Relaxed structures from a DFT study of C substituting for Si at the coincidence interface of Si-terminated NiSi2(111) with Ti-terminated TiN(111)

They can include metastable forms and reference structures, such as a clean host or a free molecule. Learned potentials proposed many of the starting structures, and made any amorphous part.

A periodic cell (CNi32Si63), relaxed in r2SCAN:
96
Lattice="10.7722 0 0 0 10.7722 0 0 0 10.7722" pbc="T T T"
Ni 10.688 0 0.014
C 7.152 0.252 0.932
Si 8.765 1.079 1.013
Si 1.36 4.04 1.345
Si 4.05 4.025 1.347
Si 6.729 3.951 1.336
Si 9.449 4.001 1.34
Si 6.733 6.646 1.342
Si 1.377 6.744 1.344
Si 4.037 6.751 1.336
Si 6.779 9.298 1.328
Si 1.322 9.447 1.348
Si 4.056 9.455 1.341
Si 1.3 1.357 1.353
Si 4.08 1.36 1.362
Si 9.455 6.681 1.352
Si 9.438 9.362 1.39
Ni 0.068 2.755 2.737
Ni 2.714 5.407 2.69
Ni 8.088 5.377 2.704
Ni 0.031 8.045 2.711
Ni 5.402 8.081 2.675
Ni 2.68 10.761 2.695
Ni 5.329 2.74 2.75
Ni 8.069 10.708 2.84
Si 1.339 1.349 4.031
Si 4.041 1.345 4.032
Si 6.705 1.353 4.023
Si 9.427 1.37 3.977
Si 6.736 4.02 4.022
Si 9.426 4.017 4.025
Si 1.377 4.063 4.049
Si 1.36 6.722 4.045
Si 4.048 6.745 4.032
Si 6.748 6.736 4.032
Si 9.426 6.726 4.043
Si 1.344 9.43 4.042
Si 4.039 9.431 4.033
Si 4.028 4.054 4.054
Si 6.699 9.411 4.087
Si 9.449 9.408 4.061
Ni 0.009 0 5.399
Ni 2.694 2.691 5.396
Ni 8.082 2.7 5.4
Ni 0.004 5.389 5.394
Ni 5.39 5.407 5.376
Ni 2.696 8.081 5.386
Ni 8.085 8.076 5.397
Ni 5.345 10.762 5.425
Si 1.355 1.347 6.733
Si 9.421 1.347 6.71
Si 6.721 1.353 6.725
Si 1.355 4.039 6.723
Si 9.425 4.043 6.724
Si 4.042 4.052 6.713
Si 6.738 4.051 6.716
Si 1.349 6.74 6.732
Si 4.04 6.734 6.728
Si 6.73 6.742 6.72
Si 9.436 6.746 6.721
Si 1.357 9.438 6.741
Si 6.724 9.424 6.732
Si 9.425 9.433 6.735
Si 4.022 1.348 6.753
Si 4.014 9.432 6.76
Ni 5.377 2.716 8.042
Ni 8.085 5.417 8.038
Ni 2.674 0.011 8.119
Ni 8.068 -0.001 8.067
Ni 0.018 2.695 8.052
Ni 2.694 5.385 8.071
Ni 0.011 8.085 8.071
Ni 5.372 8.066 8.063
Si 4.066 1.368 9.438
Si 9.408 1.386 9.378
Si 1.357 4.034 9.422
Si 4.039 4.028 9.424
Si 6.705 4.085 9.386
Si 9.489 4.112 9.369
Si 4.026 6.75 9.424
Si 6.724 6.714 9.405
Si 9.45 6.721 9.408
Si 1.374 6.761 9.422
Si 1.314 9.449 9.45
Si 4.062 9.45 9.436
Si 6.739 9.398 9.403
Si 9.402 9.412 9.424
Si 1.309 1.347 9.464
Si 6.758 1.386 9.485
Ni 8.133 2.89 10.629
Ni 5.397 0.032 10.753
Ni 2.689 2.691 10.763
Ni 0.059 5.413 10.758
Ni 5.352 5.396 10.758
Ni 8.093 7.994 10.763
Ni 2.696 8.12 10.77

A periodic cell (CNi32Si63), relaxed in r2SCAN:
96
Lattice="10.7722 0 0 0 10.7722 0 0 0 10.7722" pbc="T T T"
C 6.044 2.046 0.667
Si 4.188 1.449 1.237
Si 6.631 3.907 1.244
Si 1.329 1.359 1.334
Si 1.335 4.043 1.346
Si 1.337 6.738 1.338
Si 4.032 6.744 1.345
Si 9.412 6.725 1.335
Si 6.719 6.75 1.335
Si 1.351 9.439 1.334
Si 9.409 9.44 1.339
Si 9.392 1.336 1.36
Si 9.405 4.029 1.355
Si 4.015 4.064 1.352
Si 4.045 9.443 1.354
Si 6.742 9.458 1.358
Ni 2.696 0.03 2.663
Ni 0.009 2.704 2.703
Ni 5.378 2.702 2.739
Ni 2.676 5.401 2.694
Ni 8.047 5.382 2.663
Ni 5.372 8.07 2.704
Ni 10.77 8.079 2.682
Ni 8.121 10.729 2.736
Si 4.049 1.341 4.015
Si 6.744 1.334 4.009
Si 1.356 1.357 4.029
Si 9.41 1.352 4.024
Si 1.345 4.043 4.038
Si 4.032 4.045 4.032
Si 6.738 4.027 4.018
Si 9.404 4.039 4.019
Si 1.336 6.741 4.033
Si 4.033 6.733 4.037
Si 6.72 6.723 4.029
Si 9.404 6.736 4.02
Si 1.341 9.445 4.019
Si 4.037 9.447 4.019
Si 6.724 9.44 4.025
Si 9.434 9.417 4.051
Ni 10.77 0.011 5.387
Ni 2.697 2.698 5.383
Ni 8.086 2.704 5.394
Ni 5.378 5.38 5.382
Ni 10.752 5.391 5.369
Ni 2.684 8.096 5.37
Ni 8.066 8.079 5.387
Ni 5.37 10.766 5.393
Si 1.339 1.355 6.724
Si 4.037 1.35 6.724
Si 6.718 1.359 6.718
Si 9.412 1.358 6.744
Si 1.333 4.043 6.718
Si 4.027 4.05 6.73
Si 6.729 4.041 6.724
Si 9.422 4.043 6.732
Si 4.034 6.743 6.718
Si 6.721 6.736 6.725
Si 9.416 6.74 6.725
Si 1.324 6.751 6.713
Si 1.336 9.434 6.726
Si 4.033 9.428 6.731
Si 6.719 9.439 6.742
Si 9.403 9.445 6.73
Ni 2.675 0.001 8.063
Ni 8.047 0.031 8.085
Ni 5.37 2.708 8.07
Ni 10.77 2.699 8.081
Ni 2.666 5.41 8.054
Ni 8.078 5.401 8.064
Ni 5.377 8.079 8.078
Ni 10.753 8.096 8.073
Si 4.014 1.338 9.404
Si 9.4 1.342 9.436
Si 1.335 1.351 9.424
Si 9.421 4.047 9.417
Si 1.341 4.05 9.415
Si 4.023 4.056 9.411
Si 6.737 4.064 9.406
Si 1.33 6.744 9.421
Si 4.025 6.737 9.414
Si 6.728 6.744 9.422
Si 9.421 6.733 9.421
Si 1.342 9.429 9.421
Si 4.025 9.423 9.413
Si 6.736 9.445 9.434
Si 9.401 9.448 9.425
Si 6.616 1.456 9.591
Ni 2.679 2.709 10.758
Ni 8.133 2.709 10.763
Ni 5.367 5.404 10.758
Ni 10.767 5.383 10.767
Ni 2.689 8.081 10.765
Ni 8.086 8.071 10.759
Ni 5.362 10.702 10.754
Ni 0.004 10.766 10.758

A periodic cell (CNi32Si63), relaxed in r2SCAN:
96
Lattice="10.7722 0 0 0 10.7722 0 0 0 10.7722" pbc="T T T"
Ni 8.207 7.914 0.027
C 6.939 10.491 0.002
Si 8.321 0.793 0.834
Si 1.254 1.351 1.338
Si 6.719 3.938 1.336
Si 4.031 4.022 1.335
Si 9.426 3.952 1.337
Si 1.353 6.703 1.345
Si 4.03 6.749 1.326
Si 6.737 6.677 1.326
Si 1.311 9.436 1.345
Si 3.994 9.467 1.325
Si 3.969 1.396 1.384
Si 1.343 4.039 1.358
Si 9.49 6.628 1.377
Si 9.483 9.348 1.408
Si 6.882 9.358 1.474
Ni 5.387 8.098 2.641
Ni 5.306 2.737 2.746
Ni 0.06 2.752 2.743
Ni 2.72 5.402 2.693
Ni 8.07 5.372 2.695
Ni 0.046 8.017 2.735
Ni 2.628 10.762 2.717
Ni 8.154 10.661 2.868
Si 4.023 1.342 4.021
Si 6.731 1.333 3.952
Si 1.329 1.358 4.04
Si 9.452 1.356 3.988
Si 6.724 4.017 4.012
Si 9.415 4.014 4.012
Si 1.372 4.057 4.041
Si 4.063 6.75 4.017
Si 6.741 6.749 4.011
Si 9.412 6.709 4.043
Si 4.035 9.436 4.008
Si 4.037 4.068 4.061
Si 1.383 6.71 4.061
Si 1.352 9.415 4.058
Si 6.711 9.421 4.074
Si 9.494 9.378 4.098
Ni 2.697 2.704 5.393
Ni 8.071 2.7 5.37
Ni 5.405 5.435 5.379
Ni 10.77 5.378 5.383
Ni 2.734 8.072 5.391
Ni 8.076 8.061 5.401
Ni 0.034 10.767 5.397
Ni 5.344 10.761 5.39
Si 4.021 1.347 6.725
Si 1.336 1.36 6.71
Si 6.712 1.358 6.691
Si 9.442 1.363 6.667
Si 6.737 4.049 6.708
Si 9.405 4.04 6.712
Si 1.361 4.051 6.72
Si 4.043 4.076 6.693
Si 1.363 6.724 6.707
Si 9.422 6.715 6.719
Si 1.355 9.416 6.711
Si 6.728 9.449 6.715
Si 9.453 9.424 6.703
Si 4.08 6.758 6.753
Si 6.734 6.754 6.752
Si 4.033 9.438 6.764
Ni 2.624 0.012 8.048
Ni 8.109 0.035 7.977
Ni 0.009 2.717 8.033
Ni 5.359 2.731 8.01
Ni 0.024 8.044 8.03
Ni 2.712 5.404 8.062
Ni 8.074 5.395 8.061
Ni 5.422 8.118 8.133
Si 3.95 1.428 9.35
Si 6.987 9.326 9.338
Si 1.29 1.348 9.439
Si 9.424 1.38 9.368
Si 1.341 4.047 9.398
Si 4.031 4.035 9.415
Si 6.697 4.044 9.396
Si 9.448 4.056 9.398
Si 1.347 6.713 9.416
Si 9.487 6.667 9.401
Si 4.033 6.761 9.433
Si 1.328 9.422 9.412
Si 3.976 9.44 9.416
Si 9.469 9.365 9.371
Si 6.68 1.348 9.495
Si 6.751 6.708 9.456
Ni 5.058 0.14 10.703
Ni 2.633 2.73 10.749
Ni 8.082 2.795 10.659
Ni 10.702 10.728 10.732
Ni 0.039 5.356 10.761
Ni 5.352 5.386 10.758
Ni 2.633 8.065 10.769

A periodic cell (CN36Ni35Si69Ti48), relaxed in r2SCAN with the first 45 atoms held:
189
Lattice="9.52 3.2978 0 -7.616 6.5957 0 0 0 25.4853" pbc="T T T"
N 3.16 1.16 19.832
N 0.298 1.735 19.925
N 5.089 3.35 19.925
N -3.524 4.99 19.925
N -2.553 2.259 19.969
N 7.909 2.808 19.999
N 2.236 3.923 19.963
N -0.642 4.45 19.999
N -6.387 5.575 19.963
N 4.115 6.116 19.999
N 1.256 6.656 20.042
N -1.602 7.174 19.963
Ti 4.713 1.685 20.968
Ti 1.928 2.243 20.968
Ti -4.779 6.147 20.968
Ti -0.06 0.109 21.111
Ti 3.859 4.474 21.111
Ti -1.936 5.493 21.111
Ti -0.968 2.774 21.222
Ti -3.791 3.374 21.222
Ti 6.621 3.927 21.222
Ti 0.981 4.978 21.207
Ti 2.846 7.258 21.207
Ti -0.061 7.733 21.207
Si 1.123 2.339 23.24
Si 5.199 2.334 23.24
Si -4.46 5.403 23.24
Si 2.999 5.609 23.225
Si -0.523 5.67 23.225
Si 1.291 8.69 23.225
Si -2.553 2.259 23.274
Ni 3.16 1.16 23.7
Ni -0.689 1.115 23.899
Ni -2.493 4.446 23.899
Ni 5.044 4.515 23.899
Ni 1.221 4.475 24.158
Ni 3.162 7.718 24.158
Ni -0.617 7.777 24.158
Si -0.659 3.339 24.746
Si 3.171 3.349 24.654
Si 6.956 3.378 24.746
Si -6.358 6.672 24.654
Si -2.567 6.651 24.654
Si 5.086 6.657 24.746
Si 1.256 6.656 24.872
Si 3.136 1.179 0.662
Si -0.675 1.174 0.767
Si -2.567 4.485 0.767
Si 5.038 4.486 0.765
Si 1.226 4.485 0.917
Si -0.669 7.779 0.915
Si 3.123 7.774 0.916
Ni -0.704 3.358 1.617
Ni 3.167 3.358 1.562
Ni 6.934 3.422 1.62
Ni -6.386 6.719 1.576
Ni -2.617 6.674 1.579
Ni 5.068 6.675 1.605
Ni 1.218 6.678 1.727
Si -2.591 2.296 2.445
Si 1.239 2.303 2.374
Si 5.041 2.281 2.391
Si -4.504 5.587 2.379
Si -0.711 5.574 2.405
Si 3.151 5.571 2.382
Si 1.224 8.904 2.4
Si 3.136 3.396 3.919
Si -6.414 6.729 3.933
Si -2.63 6.705 3.939
Si 5.021 6.708 3.946
Si -0.716 3.394 3.96
Si 6.918 3.433 3.967
Si 1.186 6.697 4.013
Ni 1.222 2.344 4.712
Ni 5.035 2.315 4.742
Ni -4.541 5.606 4.72
Ni -0.744 5.591 4.747
Ni 3.115 5.599 4.704
Ni 1.198 8.908 4.74
Ni -2.625 2.332 4.805
Si -0.684 1.226 5.479
Si 3.11 1.217 5.518
Si 1.198 4.534 5.522
Si 3.096 7.798 5.539
Si -2.654 4.54 5.581
Si 4.984 4.516 5.558
Si -0.708 7.793 5.556
Si 1.22 2.343 7.074
Si 4.982 2.346 7.107
Si -2.65 2.366 7.131
Si -0.768 5.635 7.112
Si 3.07 5.635 7.067
Si -4.553 5.651 7.096
Si 1.188 8.913 7.094
Ni -0.685 1.223 7.755
Ni 3.103 1.243 7.805
Ni 1.185 4.568 7.843
Ni -2.672 4.585 7.937
Ni 4.931 4.585 7.893
Ni -0.736 7.797 7.901
Ni 3.068 7.823 7.871
Si -0.735 3.425 8.514
Si 6.884 3.455 8.492
Si -6.359 6.771 8.728
Si 1.183 6.753 8.704
Si 3.055 3.363 8.756
Si 4.961 6.809 8.758
Si -2.74 6.782 8.894
Si -0.748 1.243 10.063
Si 1.143 4.543 10.174
Si 4.899 4.634 10.208
Si -0.805 7.829 10.259
Si 3.056 7.905 10.266
Si -2.726 4.664 10.41
Ni -0.836 3.465 10.739
Ni 6.844 3.496 10.71
Ni -6.57 6.748 11.017
Ni 1.145 6.762 11.043
Ni 2.971 3.487 11.112
Ni 4.947 6.83 11.112
Ni -2.59 6.778 11.414
Si 2.994 1.22 11.65
Si -2.584 2.271 11.663
Si 0.824 2.354 11.698
Si 5.066 2.644 11.706
Si -0.638 5.555 11.679
Si 3.039 5.663 11.689
Si 1.032 9.007 11.666
C -3.53 4.991 12.245
Ti -4.725 6.064 13.631
Ti -0.913 2.829 13.731
Ti -3.817 3.398 13.724
Ti 6.673 3.861 13.691
Ti 0.974 5.023 13.725
Ti 2.809 7.186 13.722
Ti 0 7.679 13.714
Ti 0.035 0.073 13.807
Ti 3.805 4.433 13.794
Ti -1.964 5.529 13.802
Ti 4.73 1.663 13.89
Ti 1.937 2.259 13.875
N 1.593 0.608 14.95
N -1.275 1.165 14.894
N 6.36 2.23 14.925
N -2.231 3.882 14.932
N -5.105 4.449 14.901
N 5.409 4.986 14.891
N 1.564 8.297 14.929
N 3.511 2.806 14.999
N 0.633 3.383 14.964
N 2.544 5.566 14.962
N -0.307 6.08 14.96
N -3.209 6.611 14.975
Ti -2.545 2.241 16.148
Ti 7.917 2.8 16.147
Ti 3.153 1.139 16.182
Ti 0.288 1.712 16.174
Ti 5.087 3.361 16.176
Ti 2.223 3.911 16.188
Ti -0.638 4.449 16.172
Ti -3.512 4.99 16.166
Ti -6.356 5.545 16.154
Ti 4.128 6.099 16.157
Ti 1.269 6.656 16.187
Ti -1.576 7.196 16.183
N -0.028 0.049 17.437
N 4.769 1.705 17.435
N 1.883 2.267 17.435
N -0.971 2.804 17.449
N -3.813 3.345 17.449
N 3.811 4.478 17.448
N -1.902 5.534 17.446
N -4.778 6.081 17.433
N 2.842 7.204 17.449
N 6.664 3.908 17.45
N 0.948 5.014 17.46
N -0.003 7.744 17.454
Ti 1.561 0.602 18.673
Ti -1.282 1.155 18.734
Ti 6.366 2.257 18.727
Ti 3.485 2.822 18.679
Ti 0.608 3.378 18.728
Ti -2.23 3.903 18.738
Ti -5.105 4.431 18.724
Ti 5.381 5.008 18.738
Ti -3.173 6.641 18.676
Ti 2.524 5.565 18.76
Ti -0.319 6.106 18.765
Ti 1.57 8.295 18.757

A periodic cell (CN36Ni35Si69Ti48), relaxed in r2SCAN with the first 45 atoms held:
189
Lattice="9.52 3.2978 0 -7.616 6.5957 0 0 0 25.4853" pbc="T T T"
N 3.16 1.16 19.832
N 0.298 1.735 19.925
N 5.089 3.35 19.925
N -3.524 4.99 19.925
N -2.553 2.259 19.969
N 7.909 2.808 19.999
N 2.236 3.923 19.963
N -0.642 4.45 19.999
N -6.387 5.575 19.963
N 4.115 6.116 19.999
N 1.256 6.656 20.042
N -1.602 7.174 19.963
Ti 4.713 1.685 20.968
Ti 1.928 2.243 20.968
Ti -4.779 6.147 20.968
Ti -0.06 0.109 21.111
Ti 3.859 4.474 21.111
Ti -1.936 5.493 21.111
Ti -0.968 2.774 21.222
Ti -3.791 3.374 21.222
Ti 6.621 3.927 21.222
Ti 0.981 4.978 21.207
Ti 2.846 7.258 21.207
Ti -0.061 7.733 21.207
Si 1.123 2.339 23.24
Si 5.199 2.334 23.24
Si -4.46 5.403 23.24
Si 2.999 5.609 23.225
Si -0.523 5.67 23.225
Si 1.291 8.69 23.225
Si -2.553 2.259 23.274
Ni 3.16 1.16 23.7
Ni -0.689 1.115 23.899
Ni -2.493 4.446 23.899
Ni 5.044 4.515 23.899
Ni 1.221 4.475 24.158
Ni 3.162 7.718 24.158
Ni -0.617 7.777 24.158
Si -0.659 3.339 24.746
Si 3.171 3.349 24.654
Si 6.956 3.378 24.746
Si -6.358 6.672 24.654
Si -2.567 6.651 24.654
Si 5.086 6.657 24.746
Si 1.256 6.656 24.872
Si 3.164 1.167 0.653
Si -0.647 1.159 0.76
Si -2.542 4.463 0.76
Si 5.065 4.471 0.759
Si 1.259 4.474 0.911
Si -0.641 7.759 0.911
Si 3.159 7.759 0.91
Ni -0.668 3.341 1.603
Ni 3.199 3.345 1.558
Ni 6.966 3.398 1.604
Ni -2.59 6.643 1.564
Ni -6.347 6.705 1.558
Ni 5.1 6.653 1.608
Ni 1.259 6.669 1.716
Si 5.075 2.249 2.363
Si -2.545 2.267 2.425
Si 1.275 2.283 2.364
Si -4.472 5.565 2.377
Si -0.667 5.554 2.378
Si 3.183 5.553 2.385
Si 1.268 8.894 2.384
Si -0.646 3.363 3.937
Si 3.196 3.362 3.909
Si 6.974 3.385 3.94
Si -6.346 6.701 3.909
Si -2.575 6.65 3.916
Si 5.084 6.662 3.945
Si 1.262 6.68 3.996
Ni 5.091 2.243 4.698
Ni 1.285 2.307 4.693
Ni -4.487 5.557 4.722
Ni -0.655 5.569 4.704
Ni 3.172 5.566 4.718
Ni 1.274 8.902 4.716
Ni -2.537 2.273 4.769
Si -0.598 1.2 5.516
Si 3.167 1.172 5.506
Si 5.063 4.445 5.48
Si -2.555 4.494 5.503
Si 1.255 4.487 5.526
Si -0.62 7.768 5.508
Si 3.145 7.766 5.545
Si 5.064 2.247 7.056
Si -2.543 2.286 7.076
Si 1.312 2.298 7.055
Si -4.474 5.583 7.082
Si -0.653 5.603 7.058
Si 3.14 5.571 7.067
Si 1.29 8.912 7.069
Ni -0.575 1.214 7.837
Ni 3.183 1.162 7.798
Ni 5.016 4.446 7.767
Ni -2.538 4.52 7.806
Ni -0.608 7.787 7.826
Ni 1.254 4.512 7.86
Ni 3.116 7.772 7.9
Si 6.974 3.42 8.489
Si 5.076 6.673 8.497
Si 3.132 3.287 8.726
Si -0.63 3.417 8.665
Si 1.235 6.685 8.746
Si -6.229 6.683 8.807
Si -2.568 6.75 8.774
Si -0.448 1.176 10.147
Si -2.517 4.504 10.094
Si 5.004 4.469 10.072
Si 1.22 4.532 10.201
Si -0.617 7.9 10.161
Si 3.118 7.757 10.262
Ni 7.059 3.578 10.725
Ni 5.102 6.624 10.726
Ni 3.067 3.394 11.071
Ni -2.255 6.663 11.178
Ni 1.112 6.692 11.2
Ni -6.254 6.525 11.263
Ni -0.769 4.357 11.529
Si 0.73 2.56 11.635
Si -2.428 2.442 11.675
Si 5.244 2.66 11.709
Si -4.181 5.31 11.695
Si 3.216 5.628 11.662
Si 1.174 8.954 11.685
Si 3.252 1.177 11.755
C -0.533 6.141 12.231
Ti -3.868 3.38 13.709
Ti 6.674 3.867 13.691
Ti 0.901 5.049 13.659
Ti -1.897 5.565 13.73
Ti 2.779 7.206 13.73
Ti -0.011 7.678 13.706
Ti 1.911 2.247 13.825
Ti -0.941 2.853 13.792
Ti 3.78 4.422 13.809
Ti 0.004 0.063 13.851
Ti 4.744 1.666 13.882
Ti -4.801 6.15 13.881
N -1.289 1.166 14.918
N 6.359 2.248 14.946
N -2.259 3.898 14.919
N -5.12 4.449 14.934
N 5.388 4.995 14.881
N 2.52 5.569 14.935
N 1.558 0.635 15.014
N 3.49 2.8 14.986
N 0.632 3.38 14.963
N -0.323 6.082 14.995
N -3.192 6.621 14.995
N 1.558 8.303 14.971
Ti -2.565 2.246 16.143
Ti 3.15 1.167 16.201
Ti 0.287 1.71 16.192
Ti 7.902 2.801 16.168
Ti 5.076 3.373 16.171
Ti 2.204 3.924 16.173
Ti -0.655 4.442 16.179
Ti -3.495 4.984 16.171
Ti -6.364 5.545 16.193
Ti 4.119 6.113 16.154
Ti 1.27 6.654 16.191
Ti -1.598 7.2 16.186
N 4.766 1.714 17.441
N 1.877 2.277 17.444
N 3.8 4.479 17.445
N -4.777 6.087 17.445
N -0.038 0.053 17.456
N -0.981 2.808 17.458
N -3.822 3.348 17.452
N 6.653 3.912 17.454
N 0.94 5.014 17.458
N -1.904 5.537 17.451
N 2.834 7.2 17.461
N -0.008 7.744 17.462
Ti 1.556 0.607 18.685
Ti -1.288 1.16 18.741
Ti 6.362 2.261 18.732
Ti 3.483 2.823 18.68
Ti 0.608 3.384 18.733
Ti -2.236 3.906 18.741
Ti -5.108 4.43 18.73
Ti 5.378 5.01 18.736
Ti -3.176 6.642 18.681
Ti 2.52 5.565 18.762
Ti -0.322 6.106 18.763
Ti 1.567 8.297 18.766

A periodic cell (CN36Ni35Si69Ti48), relaxed in r2SCAN with the first 45 atoms held:
189
Lattice="9.52 3.2978 0 -7.616 6.5957 0 0 0 25.4853" pbc="T T T"
N 3.16 1.16 19.832
N 0.298 1.735 19.925
N 5.089 3.35 19.925
N -3.524 4.99 19.925
N -2.553 2.259 19.969
N 7.909 2.808 19.999
N 2.236 3.923 19.963
N -0.642 4.45 19.999
N -6.387 5.575 19.963
N 4.115 6.116 19.999
N 1.256 6.656 20.042
N -1.602 7.174 19.963
Ti 4.713 1.685 20.968
Ti 1.928 2.243 20.968
Ti -4.779 6.147 20.968
Ti -0.06 0.109 21.111
Ti 3.859 4.474 21.111
Ti -1.936 5.493 21.111
Ti -0.968 2.774 21.222
Ti -3.791 3.374 21.222
Ti 6.621 3.927 21.222
Ti 0.981 4.978 21.207
Ti 2.846 7.258 21.207
Ti -0.061 7.733 21.207
Si 1.123 2.339 23.24
Si 5.199 2.334 23.24
Si -4.46 5.403 23.24
Si 2.999 5.609 23.225
Si -0.523 5.67 23.225
Si 1.291 8.69 23.225
Si -2.553 2.259 23.274
Ni 3.16 1.16 23.7
Ni -0.689 1.115 23.899
Ni -2.493 4.446 23.899
Ni 5.044 4.515 23.899
Ni 1.221 4.475 24.158
Ni 3.162 7.718 24.158
Ni -0.617 7.777 24.158
Si -0.659 3.339 24.746
Si 3.171 3.349 24.654
Si 6.956 3.378 24.746
Si -6.358 6.672 24.654
Si -2.567 6.651 24.654
Si 5.086 6.657 24.746
Si 1.256 6.656 24.872
Si 3.117 1.144 0.656
Si -0.696 1.139 0.762
Si -2.587 4.442 0.76
Si 5.016 4.45 0.759
Si 1.203 4.447 0.91
Si -0.695 7.736 0.908
Si 3.101 7.736 0.914
Ni -0.727 3.314 1.61
Ni 3.142 3.314 1.553
Ni 6.907 3.376 1.607
Ni -2.644 6.618 1.563
Ni 5.042 6.631 1.602
Ni -6.411 6.68 1.567
Ni 1.191 6.635 1.714
Si 5.011 2.219 2.361
Si 1.21 2.254 2.365
Si -4.537 5.538 2.369
Si -0.737 5.522 2.392
Si 3.118 5.52 2.369
Si 6.902 5.539 2.427
Si 1.194 8.857 2.383
Si -0.764 3.308 3.948
Si 3.085 3.307 3.902
Si 6.861 3.338 3.944
Si -6.468 6.649 3.917
Si -2.682 6.602 3.916
Si 4.969 6.622 3.936
Si 1.136 6.614 3.995
Ni 4.975 2.193 4.694
Ni 1.168 2.255 4.705
Ni -4.607 5.516 4.707
Ni -0.786 5.499 4.73
Ni 3.056 5.507 4.689
Ni 1.141 8.824 4.716
Ni 6.843 5.528 4.779
Si -0.74 1.128 5.466
Si 3.047 1.117 5.503
Si -2.71 4.441 5.531
Si 1.138 4.433 5.524
Si 4.925 4.387 5.488
Si -0.764 7.698 5.528
Si 3.024 7.7 5.513
Si 2.983 5.492 7.04
Si 1.128 2.212 7.06
Si 4.893 2.172 7.055
Si -4.653 5.523 7.071
Si -0.832 5.505 7.087
Si 6.787 5.515 7.089
Si 1.102 8.789 7.066
Ni -0.776 1.093 7.747
Ni 2.997 1.102 7.805
Ni 4.838 4.378 7.785
Ni 2.962 7.678 7.839
Ni 1.108 4.422 7.864
Ni -2.759 4.455 7.857
Ni -0.817 7.67 7.865
Si -0.831 3.293 8.507
Si 6.791 3.312 8.468
Si 4.873 6.586 8.572
Si -6.465 6.615 8.715
Si 1.056 6.594 8.695
Si 2.944 3.192 8.772
Si -2.823 6.671 8.84
Si -0.83 1.084 10.052
Si 4.761 4.351 10.101
Si 1.041 4.343 10.22
Si -2.828 4.462 10.204
Si 2.887 7.653 10.18
Si -0.937 7.661 10.255
Ni -0.938 3.301 10.734
Ni 6.766 3.366 10.681
Ni 4.794 6.477 10.855
Ni -6.675 6.474 11.012
Ni 0.986 6.582 11.063
Ni 2.831 3.191 11.209
Ni -2.821 6.692 11.402
Si -4.702 5.278 11.584
Si 0.726 2.078 11.673
Si -0.865 5.389 11.699
Si 2.884 5.447 11.653
Si 6.794 5.49 11.653
Si 0.904 8.872 11.691
Si 5.065 2.577 11.775
C 3.548 1.615 12.302
Ti -0.937 2.845 13.685
Ti -3.861 3.369 13.74
Ti 6.659 3.835 13.688
Ti 0.992 5.055 13.712
Ti 2.866 7.223 13.655
Ti 0.03 0.088 13.77
Ti 1.989 2.275 13.796
Ti 3.813 4.447 13.791
Ti -4.732 6.208 13.793
Ti 0.019 7.713 13.787
Ti -1.915 5.576 13.909
Ti 4.754 1.674 13.965
N -1.266 1.179 14.876
N 0.642 3.392 14.907
N -2.242 3.895 14.911
N -5.095 4.483 14.933
N 5.415 5.009 14.905
N 2.549 5.586 14.946
N 1.591 8.31 14.928
N 1.588 0.645 14.956
N 6.397 2.257 14.994
N 3.512 2.835 15.033
N -0.3 6.084 14.983
N -3.184 6.638 15.055
Ti 0.311 1.732 16.144
Ti -2.53 2.262 16.131
Ti 3.158 1.16 16.212
Ti 7.946 2.832 16.162
Ti 5.102 3.393 16.197
Ti 2.213 3.926 16.18
Ti -0.627 4.447 16.173
Ti -3.499 4.989 16.191
Ti -6.355 5.562 16.154
Ti 4.125 6.12 16.16
Ti 1.272 6.668 16.184
Ti -1.559 7.199 16.23
N -0.019 0.066 17.439
N 1.88 2.284 17.438
N -0.963 2.806 17.447
N 3.808 4.489 17.448
N -4.778 6.089 17.443
N 4.772 1.721 17.456
N -3.811 3.346 17.452
N 6.673 3.919 17.456
N 0.953 5.021 17.459
N -1.892 5.535 17.462
N 2.847 7.214 17.453
N 0.012 7.757 17.467
Ti 1.558 0.609 18.677
Ti -1.279 1.16 18.733
Ti 6.37 2.261 18.736
Ti 3.485 2.83 18.683
Ti 0.61 3.382 18.729
Ti -2.228 3.906 18.741
Ti -5.103 4.435 18.728
Ti 5.385 5.014 18.741
Ti -3.171 6.645 18.688
Ti 2.526 5.567 18.762
Ti -0.313 6.105 18.771
Ti 1.574 8.297 18.762
